Relaxed structures: Ir3Pt on amorphous SiO2

The learned potential PET-MAD made the oxide and the electrode by melting and quenching. DFT then relaxed the atoms toward forces of 0.1 eV/Å.

A periodic stack of oxide and electrode (Ir63O68Pt21Si34), relaxed in r2SCAN:
186
Lattice="10.5 0 0 0 10.5 0 0 0 26.4398" pbc="T T T"
O 1.562 3.622 0.009
Si 5.154 1.528 0.076
Si 2.002 7.736 0.182
O 6.276 8.152 0.234
O 1.531 6.185 0.322
O 3.751 2.237 0.407
Si 4.803 8.887 0.384
O 8.755 9.29 0.408
O 8.082 3.606 0.593
Si 2.527 3.004 1.126
Si 7.659 8.346 1.104
O 6.241 1.797 1.236
O 1.602 8.709 1.422
O 8.465 7.004 1.615
Si 7.588 2.526 1.757
O 1.563 2.005 1.946
O 4.454 9.037 1.947
O 8.681 1.38 2.159
O 3.119 4.109 2.167
O 7.119 9.039 2.454
Si 1.34 9.289 2.939
O 10.268 9.803 2.928
Si 5.609 9.193 3.025
O 7.188 3.242 3.172
Si 8.748 6.647 3.168
Si 9.35 0.574 3.431
O 2.125 0.112 3.528
Si 1.51 1.642 3.527
O 5.612 0.151 3.694
O 9.904 5.543 3.661
Si 3.272 4.073 3.788
O 7.344 6.214 3.866
O 1.911 8.064 3.857
O 5.309 8.007 4.047
O 10.479 1.575 4.078
O 4.784 3.669 4.172
O 9.408 7.759 4.223
O 2.321 2.831 4.301
O 2.958 5.563 4.373
O 8.177 0.19 4.526
Si 6.294 3.264 4.529
Si 6.598 0.299 4.982
Si 2.453 7.003 4.966
Si 10.068 6.481 5.062
O 6.368 1.861 5.39
Si 7.318 5.917 5.478
O 6.874 4.363 5.582
O 1.026 6.632 5.735
Si 5.262 8.098 5.652
O 3.652 7.701 5.889
O 5.993 9.586 5.968
O 8.846 6.053 6.078
O 6.24 6.909 6.197
Ir 2.856 0.25 7.773
Pt 5.489 3.019 7.782
Ir 0.295 3.04 7.912
Ir 2.869 2.982 7.898
Ir 8.208 3.064 7.864
Ir 0.319 7.016 9.237
Ir 2.91 7.006 9.208
Pt 8.174 7.001 9.167
Ir 1.574 4.74 9.27
Ir 4.231 4.711 9.281
Ir 5.521 6.97 9.255
Pt 6.841 1.397 9.367
Pt 9.452 1.41 9.399
Ir 6.855 4.654 9.399
Ir 9.469 4.654 9.403
Ir 1.555 1.498 9.546
Ir 4.217 1.47 9.512
Ir 1.579 9.334 9.51
Ir 4.235 9.337 9.507
Ir 6.855 9.312 9.586
Ir 9.456 9.31 9.591
Ir 5.561 2.921 11.42
Pt 2.906 5.543 11.443
Ir 0.273 0.275 11.537
Ir 2.895 0.276 11.505
Ir 5.533 0.277 11.485
Ir 8.152 0.267 11.51
Pt 2.906 2.931 11.463
Pt 8.195 2.942 11.495
Ir 5.545 5.529 11.466
Ir 8.15 5.526 11.53
Ir 8.165 8.142 11.544
Ir 0.274 8.163 11.525
Ir 2.9 8.191 11.5
Ir 5.522 8.168 11.499
Ir 0.285 2.913 11.566
Pt 0.25 5.506 11.554
Pt 4.215 1.581 13.509
Ir 6.857 1.613 13.492
Ir 9.477 1.656 13.511
Ir 4.231 4.209 13.491
Ir 6.911 4.218 13.487
Pt 1.581 6.831 13.51
Pt 4.224 6.843 13.489
Pt 6.858 6.839 13.501
Ir 9.456 6.805 13.527
Ir 9.479 9.449 13.529
Ir 1.596 9.479 13.543
Ir 4.212 9.459 13.518
Ir 6.83 9.465 13.521
Ir 1.548 1.608 13.574
Ir 1.513 4.157 13.567
Ir 8.238 2.939 15.423
Ir 0.257 5.457 15.406
Ir 5.562 5.515 15.448
Ir 8.209 5.47 15.404
Ir 0.26 0.327 15.49
Ir 2.894 0.285 15.549
Ir 5.522 0.282 15.533
Pt 8.165 0.299 15.525
Ir 2.898 2.914 15.5
Ir 5.554 2.926 15.5
Ir 2.899 5.498 15.451
Ir 0.263 8.105 15.477
Ir 2.902 8.148 15.479
Ir 5.541 8.149 15.495
Ir 8.152 8.12 15.469
Ir 9.488 1.699 17.341
Ir 9.445 4.325 17.35
Pt 1.596 1.598 17.423
Ir 4.227 1.607 17.41
Ir 4.255 4.418 17.422
Ir 6.84 4.383 17.4
Ir 4.219 9.278 17.417
Pt 6.83 1.659 17.511
Pt 1.623 4.359 17.457
Pt 1.618 9.303 17.499
Pt 6.82 9.304 17.513
Pt 9.478 9.326 17.489
Ir 0.314 6.801 17.662
Ir 2.895 6.817 17.683
Ir 5.506 6.78 17.695
Pt 8.187 6.769 17.764
Pt 0.183 2.974 19.189
O 3.057 9.937 20.326
O 3.079 2.311 20.503
O 4.38 4.791 20.503
O 7.608 0.656 20.568
O 4.777 7.534 20.636
O 9.709 9.344 20.735
O 5.565 2.513 21.04
Si 4.28 9.067 21.017
Si 2.698 0.852 21.11
O 5.364 10.289 21.087
Si 4.163 3.324 21.203
O 1.084 0.823 21.25
Si 6.27 1.115 21.384
Si 8.358 9.999 21.424
Si 4.683 6.097 21.458
Si 0.129 10.17 21.842
O 7.299 8.954 22.092
O 5.988 5.631 22.38
O 3.407 6.17 22.473
O 3.732 8.79 22.528
O 9.292 0.291 22.555
O 3.462 0.844 22.572
O 3.637 3.624 22.73
O 6.825 1.343 22.905
O 0.935 9.259 22.895
Si 3.873 10.063 23.509
Si 3.348 4.992 23.596
Si 6.705 8.856 23.622
O 5.459 9.91 23.935
Si 6.055 5.86 24.033
O 6.045 7.467 24.037
Si 7.173 1.861 24.391
O 8.171 3.137 24.382
O 1.923 5.054 24.359
O 8.087 8.995 24.44
Si 1.184 9.502 24.479
O 4.642 5.236 24.586
O 2.696 10.113 24.642
O 7.294 5.382 24.996
O 5.75 2.149 25.134
O 10.432 10.345 25.087
O 1.181 8.118 25.278
O 7.966 0.842 25.371
Si 8.87 10.019 25.409
Si 8.395 4.265 25.536
O 9.929 4.87 25.527
Si 1.06 4.976 25.755
O 3.598 7.956 26.265
O 4.904 10.433 26.353

A periodic stack of oxide and electrode (Ir63O68Pt21Si34), relaxed in r2SCAN:
186
Lattice="10.5 0 0 0 10.5 0 0 0 27.2971" pbc="T T T"
O 3.611 0.128 0.092
O 2.662 3.695 0.522
O 5.303 8.679 0.903
O 10.156 7.824 1.04
Si 6.7 7.906 1.101
Si 0.559 6.501 1.293
Si 4.264 9.836 1.316
O 7.874 8.963 1.416
O 10.162 5.172 1.601
O 1.619 1.552 1.884
Si 2.46 2.961 1.968
Si 9.376 8.886 2.013
O 3.007 9.056 1.961
O 10 10.382 1.964
O 5.059 0.45 2.162
O 6.533 6.822 2.316
O 1.501 6.949 2.546
Si 0.209 1.175 2.638
O 9.856 2.591 2.59
O 3.879 2.721 2.665
Si 10.461 4.103 2.793
O 1.574 3.944 2.896
Si 2.757 7.849 3.007
O 3.994 6.795 3.055
Si 4.73 1.51 3.326
Si 5.486 7.206 3.504
O 9.336 8.297 3.52
O 5.585 8.819 3.808
O 6.11 2.182 3.857
O 9.971 4.862 4.093
O 0.461 0.759 4.182
O 3.813 0.715 4.415
O 2.614 8.649 4.415
O 7.481 4.456 4.808
Si 6.816 2.973 5.086
O 5.807 6.861 5.084
Si 9.02 8.277 5.118
Si 3.247 9.924 5.228
Si 8.936 5.08 5.29
Si 5.964 8.523 5.448
O 7.564 8.933 5.431
O 8.059 2.069 5.646
O 8.978 6.695 5.603
Si 0.43 0.206 5.712
O 10.105 9.29 5.811
O 4.568 9.322 6.044
O 1.994 10.434 6.137
O 5.631 3.074 6.201
O 9.52 4.095 6.463
O 10.32 1.402 6.65
Si 9.129 2.524 6.822
Pt 6.163 6.928 7.738
Pt 5.985 1.579 7.775
Pt 6.119 4.298 7.834
Ir 6.051 9.506 7.842
Pt 8.123 2.847 8.873
Ir 4.352 0.343 9.332
Pt 4.304 5.582 9.293
Pt 4.292 8.201 9.276
Ir 4.355 2.955 9.351
Ir 7.554 0.348 9.521
Ir 7.477 5.543 9.607
Ir 7.411 8.243 9.647
Pt 1.994 9.54 9.585
Ir 2.071 1.646 9.697
Ir 2.034 4.27 9.732
Ir 1.973 6.873 9.694
Ir 10.186 0.354 10.015
Ir 10.308 2.976 10.043
Ir 10.165 5.602 10.023
Ir 10.167 8.21 10.011
Ir 5.776 1.669 11.296
Ir 5.779 4.281 11.29
Ir 5.767 6.9 11.28
Ir 5.726 9.551 11.314
Ir 8.473 1.699 11.611
Ir 8.505 9.551 11.623
Ir 3.308 0.308 11.726
Pt 3.344 2.958 11.748
Ir 8.519 4.307 11.669
Ir 3.21 5.583 11.708
Ir 8.535 6.918 11.677
Ir 3.225 8.211 11.681
Ir 0.765 9.548 12.041
Pt 0.805 1.681 12.105
Ir 0.741 4.33 12.109
Ir 0.752 6.934 12.065
Ir 6.8 0.355 13.419
Ir 6.819 2.985 13.363
Ir 6.856 5.598 13.389
Pt 6.877 8.216 13.428
Pt 4.379 6.882 13.675
Pt 9.563 0.381 13.753
Ir 4.489 1.632 13.805
Ir 9.59 3.018 13.764
Ir 4.476 4.299 13.844
Ir 9.623 5.616 13.772
Ir 9.635 8.26 13.778
Ir 4.451 9.521 13.773
Ir 2.005 5.684 14.132
Pt 1.957 8.302 14.098
Pt 2.102 0.384 14.214
Pt 2.114 3.041 14.15
Ir 7.982 4.314 15.409
Ir 8.02 1.685 15.495
Ir 8.063 6.948 15.529
Ir 8.052 9.527 15.617
Ir 0.312 1.724 15.733
Ir 5.646 2.939 15.785
Pt 0.465 4.316 15.815
Pt 5.47 7.845 15.772
Ir 0.218 9.642 15.804
Ir 5.657 0.134 15.883
Pt 0.224 6.973 15.898
Ir 3.255 1.728 16.207
Ir 2.857 7.253 16.223
Ir 4.476 5.308 16.307
Ir 6.798 5.556 17.402
Ir 9.332 0.61 17.528
Pt 2.574 3.939 17.639
Ir 9.326 5.163 17.629
Ir 1.523 0.454 17.708
Ir 7.625 3.149 17.705
Ir 6.41 8.938 17.862
Ir 4.205 0.109 17.997
Ir 0.114 2.928 17.951
Ir 4.875 2.608 18.125
Ir 4.572 7.271 18.142
Ir 8.454 7.453 18.09
Ir 0.102 8.709 18.143
Pt 1.384 6.252 18.195
Ir 6.709 0.893 18.294
Ir 2.559 8.723 18.321
Ir 4.865 4.922 18.88
Pt 8.349 9.677 19.386
O 0.074 2.936 20.095
O 5.891 5.307 20.907
O 2.36 1.942 20.992
O 4.835 0.697 21.112
Si 0.777 1.898 21.218
O 8.42 4.034 21.196
O 0.214 0.396 21.277
Si 10.03 3.959 21.308
O 10.476 8.122 21.267
O 0.098 5.453 21.572
Si 3.807 1.871 21.671
Si 7.401 5.201 21.662
O 8.249 6.57 21.743
O 4.477 3.315 21.787
Si 9.853 6.825 22.034
Si 0.111 9.521 22.126
Si 5.156 4.662 22.297
O 0.214 2.924 22.385
Si 4.805 10.483 22.6
O 4.072 9.046 22.699
O 6.632 4.66 23.024
O 1.434 9.393 23.047
O 9.223 9.529 22.996
O 3.723 1.145 23.139
O 4.091 5.477 23.142
O 6.193 0.063 23.414
O 9.985 7.17 23.64
Si 2.801 8.881 23.733
O 2.683 7.341 24.194
Si 9.088 8.431 24.218
O 10.394 1.36 24.487
O 7.646 7.745 24.463
Si 3.771 6.204 24.567
Si 6.322 0.26 25.04
O 3.161 9.745 25.031
O 5.154 6.878 25.084
O 7.804 0.838 25.392
Si 9.404 0.522 25.536
O 5.045 1.15 25.51
O 9.547 9.374 25.479
O 3.131 5.117 25.581
Si 6.44 7.741 25.556
O 2.32 1.615 25.711
Si 0.765 2.05 25.744
O 6.087 9.312 25.712
Si 3.54 0.572 25.869
O 0.855 3.671 25.945
Si 2.001 4.63 26.662
O 10.216 1.255 26.791
O 6.97 7.168 26.972
O 1.41 6.023 27.275

A periodic stack of oxide and electrode (Ir63O68Pt21Si34), relaxed in r2SCAN:
186
Lattice="10.5 0 0 0 10.5 0 0 0 27.6559" pbc="T T T"
Si 2.621 5.421 0.084
Si 1.467 9.649 0.341
Si 0.036 6.882 0.422
O 0.3 2.126 0.532
O 1.065 5.623 0.534
O 0.853 8.226 0.744
O 6 8.488 0.993
O 3.473 4.601 1.217
Si 3.608 2.974 1.358
O 9.287 6.839 1.443
O 1.465 0.084 1.666
Si 0.981 1.618 1.931
O 4.923 2.401 2.098
O 2.303 2.504 2.199
O 6.695 0.335 2.253
Si 6.39 9.217 2.368
Si 8.892 7.272 2.943
Si 5.974 1.594 3.026
O 7.714 8.421 2.962
O 10.439 1.741 3.174
O 4.968 9.132 3.193
O 6.947 2.721 3.661
O 8.417 5.917 3.689
O 10.309 7.674 3.688
O 2.781 0.316 4.348
O 5.265 0.884 4.315
Si 4.282 10.1 4.308
O 10.146 3.959 4.565
Si 10.14 2.325 4.671
Si 9.088 5.151 4.953
O 1.806 6.072 5.03
Si 0.556 7.136 5.037
Si 7.325 2.942 5.238
O 8.674 1.972 5.35
O 0.827 1.703 5.606
O 4.12 9.108 5.57
Si 2.298 1.048 5.749
O 7.845 4.422 5.669
O 3.975 4.766 5.703
O 1.239 8.459 5.674
O 9.873 6.297 5.818
O 3.38 2.188 6.126
O 5.943 2.824 6.087
Si 2.814 5.781 6.295
Si 2.715 8.752 6.334
Si 4.458 3.378 6.504
O 3.19 7.288 6.892
O 2.324 10.296 6.894
O 2.185 5.059 7.631
Pt 4.019 4.252 8.597
Pt 3.752 1.654 8.999
Pt 8.748 1.815 8.952
Pt 8.735 9.625 9.019
Ir 1.076 9.687 8.954
Ir 1.168 1.812 9.191
Ir 8.65 4.421 9.173
Pt 8.704 6.968 9.155
Pt 6.181 0.374 9.278
Ir 6.179 3 9.34
Pt 6.163 8.249 9.32
Ir 6.197 5.617 9.393
Ir 2.419 6.162 9.488
Ir 0.115 5.732 10.484
Ir 2.372 8.276 10.715
Ir 10.366 8.314 10.736
Pt 10.241 3.145 10.829
Pt 2.273 3.829 10.773
Ir 2.381 0.42 10.856
Pt 10.15 0.479 10.946
Ir 4.474 6.889 11.087
Ir 4.612 9.534 11.228
Pt 7.466 1.694 11.286
Ir 4.756 4.304 11.305
Ir 7.425 4.335 11.312
Ir 7.333 6.946 11.3
Ir 7.38 9.579 11.288
Ir 4.723 1.666 11.38
Ir 0.906 6.984 12.836
Ir 8.975 5.668 12.933
Ir 0.973 1.733 12.994
Ir 0.892 4.375 12.989
Pt 8.897 8.273 13.012
Ir 0.943 9.61 12.961
Pt 8.888 3.02 13.116
Ir 6.132 0.389 13.249
Ir 8.807 0.381 13.153
Ir 3.364 3.027 13.233
Ir 3.326 5.639 13.189
Pt 6.157 5.636 13.22
Ir 3.346 8.268 13.22
Ir 6.086 8.281 13.171
Ir 3.337 0.398 13.278
Ir 6.12 3.009 13.262
Ir 10.445 0.403 15.145
Ir 10.479 3.05 15.143
Ir 4.806 4.34 15.135
Ir 7.626 4.348 15.136
Ir 10.353 5.681 15.125
Ir 4.851 6.968 15.085
Ir 7.66 6.952 15.12
Ir 4.832 9.577 15.095
Ir 4.819 1.711 15.159
Ir 7.596 1.706 15.171
Ir 10.351 8.277 15.18
Ir 7.591 9.599 15.161
Ir 2.292 1.707 15.421
Ir 2.248 4.35 15.367
Pt 2.312 6.961 15.379
Ir 2.285 9.567 15.411
Ir 6.106 5.663 16.92
Ir 6.127 0.374 17.02
Ir 6.148 3.04 17.007
Ir 6.067 8.27 16.953
Ir 8.725 3.034 17.122
Ir 8.702 0.45 17.265
Ir 8.694 5.662 17.345
Ir 0.498 1.718 17.36
Ir 0.454 6.987 17.389
Pt 8.696 8.305 17.404
Ir 0.475 9.601 17.354
Pt 0.492 4.354 17.549
Ir 2.759 3.057 17.637
Ir 2.746 0.376 17.662
Ir 2.73 5.679 17.697
Ir 2.697 8.295 17.744
Ir 4.679 4.377 18.731
Ir 4.684 6.958 18.707
Ir 4.712 9.543 18.704
Pt 4.697 1.693 18.773
O 8.597 0.679 19.278
Ir 6.959 5.64 19.323
Pt 9.084 4.191 19.437
Pt 6.975 8.209 19.391
Pt 6.705 3.038 19.755
Si 9.323 1.004 20.654
O 10.086 2.532 20.734
O 10.485 10.405 20.992
O 0.346 7.626 21.199
O 0.879 4.857 21.548
O 5.559 0.475 21.709
Si 6.638 1.747 21.686
O 8.161 1.093 21.799
Si 0.061 9.08 21.929
Si 0.045 3.492 21.983
Si 0.873 6.395 22.154
O 9.086 9.005 22.567
O 2.336 6.88 22.7
O 9.265 4.039 22.851
O 3.922 9.066 22.859
O 0.868 2.526 23.005
O 1.267 9.243 23.022
Si 5.2 10.049 23.008
O 6.355 2.509 23.122
O 6.521 9.152 23.3
O 10.325 6.364 23.407
Si 2.576 8.341 23.412
Si 8.065 9.186 23.782
Si 9.694 5.032 24.083
O 4.913 0.601 24.226
Si 5.671 2.025 24.508
O 8.364 0.039 24.626
Si 0.855 2.754 24.619
O 8.309 7.943 24.748
O 0.427 4.304 24.855
O 2.659 8.124 25.022
O 4.69 3.155 25.113
O 8.477 5.387 25.076
O 2.279 2.321 25.207
O 10.283 1.917 25.471
O 6.725 1.76 25.703
Si 8.462 6.818 25.852
Si 7.675 0.508 26.022
Si 3.39 3.106 26.06
O 4.991 8.206 26.168
O 2.805 4.576 26.371
Si 3.417 8.155 26.452
O 9.889 6.938 26.603
O 6.958 9.719 26.626
Si 10.236 1.253 26.936
O 7.23 7.021 26.876
O 0.543 10.356 26.878
Si 6.306 8.34 27.08
O 8.68 0.974 27.189
O 2.928 9.427 27.34
O 3.199 6.874 27.407
O 3.635 2.374 27.494

A periodic stack of oxide and electrode (Ir63O68Pt21Si34), relaxed in r2SCAN:
186
Lattice="10.5 0 0 0 10.5 0 0 0 26.674" pbc="T T T"
Si 0.919 2.447 0.049
O 3.013 8.92 0.08
Si 6.897 4.191 0.168
O 5.586 5.126 0.272
O 10.026 2.948 0.713
O 8.197 4.899 0.813
Si 4.112 5.566 0.763
O 7.683 9.043 0.855
O 6.682 2.803 0.97
O 2.094 2.396 1.123
O 0.221 5.428 1.297
Si 9.557 4.312 1.451
O 4.105 7.002 1.523
Si 3.02 8.208 1.554
O 3.533 4.478 1.799
O 1.552 7.629 1.884
O 4.481 2.023 2.077
Si 3.166 2.956 2.179
O 9.432 7.521 2.233
Si 8.565 8.881 2.189
Si 0.327 6.696 2.309
O 9.603 10.11 2.345
Si 6.006 2.449 2.39
O 3.369 9.291 2.686
O 9.359 4.082 3.05
O 6.849 1.297 3.16
O 0.421 1.556 3.413
O 5.968 3.757 3.378
O 7.524 9.023 3.42
O 2.58 2.938 3.686
O 6.947 6.49 3.705
Si 10.099 0.214 3.751
O 0.497 6.021 3.786
Si 3.879 9.46 4.21
Si 10.102 4.766 4.334
Si 6.652 8.005 4.287
O 4.226 0.517 4.447
O 5.134 8.462 4.407
Si 1.321 2.351 4.506
O 0.478 9.665 4.596
O 8.885 0.571 4.746
Si 7.457 1.244 4.687
Si 6.177 3.618 4.989
O 0.487 3.632 5.085
O 7.559 2.785 5.193
Si 7.503 6.046 5.204
O 8.969 5.405 5.307
O 2.797 9.153 5.364
O 4.952 2.765 5.592
O 6.415 0.527 5.706
O 1.686 1.236 5.653
Si 4.891 1.148 5.789
O 6.373 5.019 5.756
O 7.328 7.593 5.759
Si 1.498 10.04 5.838
O 4.112 0.841 7.157
Pt 0.855 9.51 7.95
Pt 1.361 1.696 8.343
Pt 9.915 6.204 8.288
Ir 8.902 8.574 8.372
Pt 9.384 0.689 8.48
Ir 4.272 6.364 8.482
Pt 7.142 6.658 8.528
Ir 1.869 7.138 8.461
Pt 3.819 2.802 8.662
Ir 5.965 4.371 8.688
Pt 1.676 4.566 8.714
Pt 5.43 0.668 8.761
Pt 5.396 8.6 9.045
Ir 7.428 2.185 9.138
Ir 8.382 4.487 9.451
Ir 2.962 9.317 9.498
Ir 7.453 10.021 9.905
Ir 10.151 2.821 10.007
Ir 4.092 4.652 10.392
Ir 9.949 9.321 10.482
Ir 1.335 0.519 10.663
Ir 2.094 3.042 10.835
Ir 0.045 5.455 10.752
Ir 1.488 7.611 10.818
Pt 4.026 1.131 10.995
Ir 4.119 7.24 10.981
Pt 7.026 7.546 11.025
Pt 6.486 3.55 11.158
Pt 8.357 1.438 11.498
Ir 5.532 9.603 11.764
Pt 8.232 5.41 12.001
Ir 2.367 5.515 12.136
Ir 2.929 9.393 12.148
Ir 9.828 7.481 12.351
Ir 5.566 5.599 12.496
Ir 0.07 2.75 12.555
Ir 8.143 9.546 12.553
Ir 3.977 3.42 12.678
Ir 0.403 9.83 12.821
Ir 5.919 1.605 12.872
Ir 2.249 1.271 12.99
Ir 0.095 5.202 13.359
Ir 7.988 3.181 13.459
Ir 4.496 7.856 13.565
Pt 7.206 7.214 13.807
Ir 1.673 7.653 13.793
Ir 9.348 0.975 14.017
Ir 5.941 9.903 14.23
Ir 1.952 3.569 14.318
Ir 3.723 5.464 14.358
Ir 5.77 3.784 14.519
Ir 3.049 9.808 14.79
Ir 4.01 1.81 14.862
Ir 9.635 7.011 14.926
Pt 9.944 3.403 15.23
Ir 8.289 9.342 15.234
Ir 7.078 1.507 15.311
Ir 1.278 1.293 15.42
Ir 7.757 5.189 15.407
Ir 0.386 9.363 15.559
Ir 1.446 5.864 15.677
Ir 3.551 7.467 16.025
Ir 6.137 8.04 16.068
Ir 5.096 0.086 16.547
Ir 5.351 5.45 16.51
Ir 9.344 1.034 16.618
Ir 3.137 4.054 16.694
Ir 5.441 2.828 16.959
Ir 9.806 5.35 17.154
Ir 3.075 1.551 17.338
Ir 9.321 8.015 17.297
Pt 8.023 3.418 17.369
Ir 1.353 7.844 17.435
Pt 0.726 2.927 17.582
Ir 7.462 6.277 17.711
Pt 0.997 0.121 17.898
Ir 7.107 0.957 17.863
Ir 3.256 9.426 17.866
Ir 1.635 5.367 18.188
Ir 4.958 7.376 18.25
Ir 7.093 8.755 18.318
Pt 9.148 10.209 18.875
Pt 5.25 10.274 19.218
Ir 2.817 7.262 19.353
O 4.483 4.009 19.724
O 7.044 3.307 20.637
O 9.877 3.414 20.744
O 2.179 2.342 20.78
Si 3.297 3.577 20.814
Si 5.645 4.108 20.927
O 1.999 4.655 20.953
Si 0.94 3.377 21.257
O 8.626 1.244 21.416
Si 8.441 2.86 21.373
O 6.018 5.634 21.356
O 10.033 9.416 21.357
O 8.123 7.257 21.474
O 4.489 3.502 21.984
Si 9.166 8.256 22.191
Si 9.319 0.113 22.316
Si 6.872 6.611 22.32
O 0.75 3.148 22.845
O 8.17 3.303 22.893
O 6.021 7.839 22.955
O 8.339 9.468 22.971
O 10.074 7.408 23.229
O 10.189 0.752 23.525
O 7.49 5.763 23.547
O 1.788 5.241 23.848
Si 8.156 4.391 24.077
Si 0.714 4.075 24.153
Si 5.668 8.643 24.316
O 4.302 9.588 24.27
O 2.66 7.597 24.414
O 9.709 4.607 24.456
Si 10.267 7.765 24.816
O 0.516 9.198 24.903
Si 10.383 0.168 25.047
Si 2.093 6.243 25.063
O 6.772 9.517 25.051
O 7.263 3.855 25.299
Si 3.62 8.519 25.315
O 1.282 3.417 25.493
O 5.025 7.645 25.457
O 8.816 7.907 25.504
O 0.632 6.686 25.629
O 8.959 0.066 25.792
O 0.826 1.008 26.012
Si 8.04 9.256 25.977
O 3.067 5.66 26.194

A periodic stack of oxide and electrode (Ir63O68Pt21Si34), relaxed in r2SCAN:
186
Lattice="10.5 0 0 0 10.5 0 0 0 27.1834" pbc="T T T"
O 4.982 4.231 0.162
Si 0.001 5.854 0.164
O 0.479 1.555 0.406
Si 10.094 2.934 0.54
O 3.668 8.055 0.49
O 6.511 9.876 0.488
O 0.277 4.373 0.767
O 0.12 9.446 0.809
O 10.063 6.895 1.327
Si 4.977 5.056 1.539
O 6.27 6.111 1.588
O 3.528 5.755 1.726
O 9.038 2.824 1.775
Si 3.264 7.359 1.881
Si 0.246 8.248 1.91
Si 6.934 10.048 2.024
O 1.766 7.82 2.236
O 8.477 10.49 2.242
O 6.026 0.808 2.57
O 5.528 4.324 2.927
O 6.65 8.73 2.911
Si 6.714 5.502 3.072
O 4.184 7.85 3.095
O 8.207 4.901 3.224
Si 8.94 3.445 3.276
O 10.056 8.763 3.293
Si 9.4 10.229 3.568
O 0.122 0.806 3.749
O 10.443 3.43 3.949
Si 5.539 8.035 3.948
Si 5.371 0.868 4.005
O 3.894 1.491 4.106
O 8.044 2.5 4.221
O 6.38 6.617 4.191
O 5.169 9.785 4.504
Si 0.297 2.065 4.793
O 8.429 10.427 4.868
O 6.244 1.401 5.278
Si 8.153 1.448 5.513
O 1.771 2.094 5.473
Si 3.186 1.361 5.58
O 4.816 7.876 5.633
O 9.718 1.885 5.98
Si 4.504 9.419 6.028
O 3.099 10.245 5.959
O 4.266 1.956 6.657
Si 5.841 1.317 7.072
O 7.549 1.498 7.081
O 5.519 10.136 7.088
Pt 4.46 6.796 7.619
Pt 1.843 6.794 7.683
Pt 7.16 6.843 7.651
Pt 9.755 6.783 7.675
Pt 4.42 4.038 8.28
Ir 9.737 4.032 8.373
Ir 1.806 4.054 8.416
Ir 8.456 8.639 9.118
Ir 3.144 8.679 9.133
Ir 5.821 8.693 9.09
Ir 0.581 8.678 9.158
Pt 5.784 1.98 9.354
Ir 0.544 2.036 9.478
Ir 3.126 2.029 9.51
Ir 8.443 2.014 9.464
Pt 5.86 5.737 9.698
Ir 8.439 5.757 9.736
Ir 3.221 5.851 9.797
Ir 0.571 5.899 9.866
Ir 4.468 10.433 10.527
Ir 7.12 10.427 10.499
Ir 9.736 10.438 10.476
Ir 1.858 10.425 10.552
Ir 4.516 3.848 11.044
Ir 7.145 3.827 10.974
Ir 9.744 3.848 11.007
Ir 1.901 3.858 11.049
Ir 7.139 7.735 11.239
Ir 1.903 7.709 11.336
Pt 4.523 7.727 11.276
Pt 9.791 7.772 11.324
Pt 5.835 1.737 12.133
Ir 8.471 1.75 12.13
Pt 0.573 1.683 12.195
Ir 3.179 1.75 12.157
Ir 5.844 5.676 12.491
Ir 8.456 5.653 12.465
Ir 0.595 5.635 12.558
Ir 3.206 5.667 12.567
Ir 3.12 9.582 12.804
Ir 5.816 9.575 12.827
Ir 8.484 9.643 12.766
Ir 9.777 3.614 13.728
Ir 1.904 3.642 13.77
Pt 4.53 3.606 13.774
Pt 7.142 3.573 13.79
Ir 7.153 7.577 13.941
Ir 1.905 7.529 14.003
Ir 4.511 7.545 14.025
Pt 9.829 7.614 13.968
Ir 1.911 0.929 14.345
Ir 7.183 0.838 14.386
Pt 4.524 0.892 14.387
Ir 9.79 0.891 14.362
Ir 5.819 5.57 15.132
Pt 8.463 5.519 15.156
Ir 0.618 5.361 15.374
Ir 3.21 5.398 15.433
Ir 3.208 9.318 15.497
Ir 5.868 9.324 15.535
Ir 8.502 9.325 15.527
Ir 0.611 9.389 15.469
Ir 8.517 2.58 15.92
Ir 0.627 2.725 15.961
Ir 5.884 2.553 16.077
Ir 3.271 2.759 16.089
Ir 7.183 7.321 16.641
Ir 1.882 7.272 16.684
Ir 4.517 7.254 16.685
Ir 9.814 7.267 16.764
Ir 1.959 0.635 17.024
Ir 4.536 0.591 17.093
Ir 7.201 0.607 17.242
Pt 9.867 0.709 17.236
Ir 5.067 4.601 17.329
Ir 9.454 4.587 17.313
Ir 7.334 3.186 18.068
Ir 0.626 9.053 18.122
Ir 8.527 9.029 18.184
Pt 3.218 9.046 18.258
Pt 5.86 9.059 18.288
Ir 7.244 5.706 18.364
Pt 4.942 6.693 19.11
Pt 8.326 0.695 19.637
O 0.135 3.093 20.144
O 7.915 4.119 20.094
O 10.246 5.737 20.235
Si 9.589 4.271 20.511
O 1.079 0.518 21.073
O 1.026 8.115 21.15
Si 0.256 1.935 21.345
O 9.188 1.478 21.456
Si 0.484 6.575 21.467
Si 8.309 9.958 21.628
Si 7.461 4.383 21.721
O 7.781 8.377 21.668
O 1.645 5.502 21.936
O 7.201 5.949 21.908
Si 0.786 9.607 21.895
O 9.047 4.14 22.099
O 6.182 3.575 22.223
O 9.75 9.666 22.38
O 7.12 0.132 22.501
O 1.066 2.859 22.495
O 9.77 6.773 22.507
Si 8.176 7.09 22.556
O 3.545 3.649 22.808
Si 1.981 4.179 22.885
O 1.721 9.71 23.205
Si 5.025 3.209 23.347
O 5.301 1.627 23.643
Si 6.714 0.829 23.869
O 7.863 7.028 24.134
O 7.92 1.842 24.324
O 1.727 4.85 24.369
O 1.175 7.581 24.552
O 5.295 3.986 24.728
Si 1.583 9.168 24.719
O 6.654 10.258 25.077
Si 1.925 6.256 25.17
O 3.495 6.638 25.327
O 3.028 9.227 25.443
O 0.564 10.119 25.56
Si 8.018 6.609 25.688
O 5.456 8.196 25.83
Si 8.227 2.005 25.906
O 6.963 5.429 26.046
Si 6.065 4.087 26.146
O 9.439 5.978 26.134
Si 3.904 8.022 26.085
Si 6.684 9.143 26.248
O 9.379 3.074 26.264
O 7.895 8.07 26.411
O 8.826 0.596 26.547
O 6.864 2.698 26.488
O 1.434 6.205 26.706
Si 10.379 0.158 26.942
